Relaxed surfaces of Au2Ge (Pbcn)

Miller indices refer to the conventional cell with roughly a = 5.7 Å, b = 7.0 Å, c = 11.5 Å. A slab's termination, or an adsorbate's site, needn't be the most stable one. Unless it was free, the lattice is the bulk crystal's, which may come from another functional.

A (110) slab (48 Au and 24 Ge atoms), relaxed in r2SCAN with the first 28 atoms held:
72
Lattice="9.0318 0 0 0 11.3317 0 0 0 27.8527" pbc="T T F"
Ge 2.178 1.22 11.539
Ge 6.694 4.446 11.539
Ge 0.461 6.886 11.884
Ge 4.977 10.112 11.884
Au 4.667 1.491 12.155
Au 0.151 4.175 12.155
Au 8.741 1.491 12.694
Au 4.225 4.175 12.694
Ge 4.02 6.886 13.051
Ge 8.535 10.112 13.051
Au 1.467 8.499 13.686
Au 5.983 8.499 13.686
Au 1.76 0 13.926
Au 6.276 0 13.926
Au 1.76 5.666 13.926
Au 6.276 5.666 13.926
Au 2.053 2.833 14.167
Au 6.569 2.833 14.167
Ge 4.016 1.22 14.802
Ge 8.532 4.446 14.802
Au 8.326 7.157 15.159
Au 3.81 9.841 15.159
Au 3.368 7.157 15.697
Au 7.884 9.841 15.697
Ge 7.574 1.22 15.969
Ge 3.058 4.446 15.969
Ge 5.857 6.886 16.313
Ge 1.341 10.112 16.313
Ge 4.922 1.959 7.395
Ge 0.406 3.707 7.395
Au 7.413 2.302 8.187
Au 2.897 3.364 8.187
Au 2.968 0.52 8.279
Au 7.484 5.146 8.279
Ge 7.16 7.624 8.614
Ge 2.644 9.374 8.614
Au 5.105 6.1 9.295
Au 0.589 10.898 9.295
Au 0.5 8.061 9.364
Au 5.016 8.937 9.364
Au 5.458 0.384 9.489
Au 0.942 5.282 9.489
Au 0.74 2.409 9.773
Au 5.256 3.257 9.773
Ge 7.735 0.892 10.428
Ge 3.219 4.774 10.428
Au 2.923 7.342 10.7
Au 7.439 9.655 10.7
Au 6.976 7.002 11.359
Au 2.46 9.995 11.359
Au 1.059 1.336 16.494
Au 5.575 4.33 16.494
Au 5.112 1.676 17.152
Au 0.596 3.99 17.152
Ge 0.301 6.558 17.425
Ge 4.817 10.44 17.425
Au 7.295 8.075 18.079
Au 2.779 8.923 18.079
Au 2.577 6.049 18.364
Au 7.093 10.948 18.364
Au 7.536 2.395 18.489
Au 3.02 3.271 18.489
Au 2.931 0.434 18.558
Au 7.447 5.232 18.558
Ge 0.876 1.958 19.239
Ge 5.392 3.708 19.239
Au 5.067 6.186 19.573
Au 0.551 10.812 19.573
Au 0.623 7.968 19.666
Au 5.139 9.03 19.666
Ge 3.113 7.625 20.458
Ge 7.629 9.373 20.458

A (101) slab (48 Au and 24 Ge atoms), relaxed in r2SCAN with the first 30 atoms held:
72
Lattice="6.981 0 0 0 12.6983 0 0 0 29.5071" pbc="T T F"
Au 2.367 3.643 11.929
Au 6.602 4.998 12.224
Ge 5.79 9.567 12.169
Au 3.87 11.347 12.224
Ge 5.79 0.429 12.278
Au 2.367 6.353 12.519
Au 1.124 12.387 13.14
Ge 2.299 8.955 13.379
Au 3.49 1.177 13.502
Au 0 7.526 13.502
Ge 4.682 6.097 13.625
Au 5.857 2.665 13.864
Au 4.614 8.699 14.486
Ge 1.191 1.925 14.726
Au 3.111 3.705 14.781
Ge 1.191 5.485 14.835
Au 0.379 10.054 14.781
Au 4.614 11.409 15.076
Au 5.857 4.745 15.697
Ge 4.682 1.313 15.936
Au 3.49 6.233 16.059
Au 0 12.582 16.059
Ge 2.299 11.153 16.182
Au 1.124 7.721 16.421
Au 2.367 1.057 17.043
Au 6.602 2.412 17.338
Ge 5.79 6.981 17.283
Au 3.87 8.761 17.338
Ge 5.79 10.541 17.392
Au 2.367 3.767 17.632
Ge 1.257 11.357 7.678
Ge 4.768 2.107 7.817
Ge 4.463 8.507 7.788
Au 2.485 0.861 7.975
Au 0.216 2.472 8.03
Au 1.83 8.86 8.026
Au 2.72 3.626 8.167
Au 3.02 6.364 8.345
Au 3.789 11.09 8.254
Au 5.308 4.688 8.515
Au 6.538 7.226 8.883
Au 6.35 10.096 8.928
Ge 0.81 4.891 9.312
Au 0.325 12.566 9.825
Au 4.564 0.543 9.939
Ge 1.683 7.767 10.413
Au 3.973 9.211 10.373
Au 4.592 6.537 10.831
Ge 4.63 3.852 10.899
Au 6.861 2.49 10.997
Ge 2.264 1.113 11.092
Au 1.245 10.218 11.319
Au 1.203 9.921 18.192
Ge 1.987 6.185 18.35
Au 3.635 11.556 18.471
Au 6.616 4.952 18.586
Ge 4.537 3.255 18.725
Au 5.328 0.836 19.456
Ge 0.752 1.797 19.841
Au 3.383 7.524 19.984
Au 6.34 11.128 20.343
Ge 5.532 6.013 20.65
Au 1.854 12.284 20.601
Ge 1.398 9.45 20.683
Au 6.074 8.418 20.971
Au 3.81 10.067 21.021
Au 3.109 2.075 21.055
Au 5.853 3.329 21.129
Au 3.397 4.819 21.23
Au 1.024 6.258 21.161
Ge 4.335 12.502 21.608
Ge 1.203 3.722 22.023

A (001) slab (16 Au and 8 Ge atoms), relaxed in r2SCAN with the first 10 atoms held:
24
Lattice="5.7306 0 0 0 6.981 0 0 0 25.5517" pbc="T T F"
Au 3.214 1.124 11.285
Au 5.382 4.614 11.285
Ge 0.755 2.299 11.556
Ge 2.111 5.79 11.556
Au 0 0 12.776
Au 2.865 3.49 12.776
Ge 3.62 1.191 13.996
Ge 4.976 4.682 13.996
Au 0.348 2.367 14.267
Au 2.517 5.857 14.267
Ge 4.318 2.232 8.101
Ge 4.287 5.257 8.074
Au 2.755 0.261 8.484
Au 1.029 5.105 8.668
Au 0.992 2.373 8.834
Au 5.37 0.178 9.876
Au 3.214 3.739 9.892
Au 2.505 3.313 15.675
Au 0.348 6.733 15.659
Au 3.857 1.118 16.718
Au 3.895 5.367 16.883
Au 5.621 3.229 17.068
Ge 1.452 1.259 17.45
Ge 1.422 5.215 17.478
